Relaxed point defects in ScCo2 (P63/mmc)

Each is one defect in a periodic cell, named by the atoms that it adds and removes. Nearby atoms may have rearranged, and its site needn't be the most stable one. Unless it was free, the lattice is the bulk crystal's, which may come from another functional.

One Sc vacancy (Co32Sc15, net moment 39.6 μB), relaxed in r2SCAN:
47
Lattice="-4.8467 0 8.1117 -4.8467 0 -8.1117 4.8467 -8.3947 0" pbc="T T T"
Co -1.221 -7.747 -6.079
Co -2.471 -5.593 -6.097
Co -3.663 -3.48 -6.06
Co -4.847 -1.423 -6.037
Sc 0 -5.603 -5.018
Sc -2.433 -1.385 -4.519
Co -2.402 -4.171 -4.07
Co -4.847 0 -4.016
Sc -2.369 -6.953 -3.519
Sc -4.847 -2.804 -3.467
Co -3.653 -4.912 -2.101
Co -1.214 -4.912 -2.051
Co 1.214 -4.912 -2.051
Co 0 -6.971 -1.999
Co -2.431 -2.807 -2.012
Co -6.071 -0.7 -1.971
Co -3.623 -0.7 -1.971
Co -1.218 -0.688 -2.023
Sc 0 -2.814 -0.524
Sc -2.736 -6.817 -0.408
Sc 2.736 -6.817 -0.408
Sc -4.847 -3.161 -0.378
Co -2.375 -4.167 0.004
Co 2.375 -4.167 0.004
Co 0 -0.062 0.01
Co -4.847 -0.009 0.036
Sc 0 -5.647 0.456
Sc -7.245 -1.378 0.497
Sc -2.448 -1.378 0.497
Co -3.625 -7.747 2.033
Co -1.234 -7.685 2.034
Co 1.234 -7.685 2.034
Co -2.375 -5.593 2.015
Co -6.101 -3.465 2.022
Co -3.592 -3.465 2.022
Co -4.847 -1.413 2.036
Co -1.183 -3.48 2.052
Sc 0 -5.598 3.509
Sc -2.414 -1.385 3.593
Co -2.445 -4.171 4.042
Co -4.847 -0.034 4.05
Sc -4.847 -2.862 4.529
Sc -2.478 -6.953 4.593
Co 0 -6.964 5.996
Co -1.194 -4.912 6.011
Co -2.416 -2.807 6.1
Co -3.629 -0.688 6.089

One Co vacancy (Co31Sc16, net moment 37.1 μB), relaxed in r2SCAN:
47
Lattice="-4.8467 0 8.1117 -4.8467 0 -8.1117 4.8467 -8.3947 0" pbc="T T T"
Co -1.207 -7.699 -6.069
Co -2.42 -5.605 -6.089
Co -3.64 -3.489 -6.092
Co -4.847 -1.389 -6.071
Sc 0 -5.596 -4.566
Sc -2.424 -1.4 -4.573
Co -2.432 -4.197 -4.056
Co -4.847 -0.007 -4.016
Sc -2.424 -6.995 -3.538
Sc -4.847 -2.801 -3.541
Co 0 -6.988 -2.023
Co -3.64 -4.905 -2.02
Co -1.206 -4.902 -2.025
Co 1.206 -4.902 -2.025
Co -2.42 -2.789 -2.022
Co -6.07 -0.702 -2.02
Co -3.624 -0.702 -2.02
Co -1.207 -0.695 -2.043
Sc -2.429 -7.002 -0.524
Sc 2.429 -7.002 -0.524
Sc -4.847 -2.797 -0.515
Sc 0 -2.788 -0.529
Co -2.423 -4.197 0
Co 2.423 -4.197 0
Co -4.847 0 0
Sc -4.847 -5.606 0.529
Sc 0 -5.597 0.515
Sc -7.276 -1.393 0.524
Sc -2.417 -1.393 0.524
Co -3.64 -7.699 2.043
Co -1.223 -7.692 2.02
Co 1.223 -7.692 2.02
Co -2.427 -5.605 2.022
Co -6.052 -3.493 2.025
Co -3.641 -3.493 2.025
Co -1.207 -3.489 2.02
Co -4.847 -1.406 2.023
Sc 0 -5.594 3.541
Sc -2.423 -1.4 3.538
Co 0 -8.387 4.016
Co -2.415 -4.197 4.056
Sc -2.423 -6.995 4.573
Sc -4.847 -2.799 4.566
Co 0 -7.006 6.071
Co -1.207 -4.905 6.092
Co -2.427 -2.789 6.089
Co -3.64 -0.695 6.069
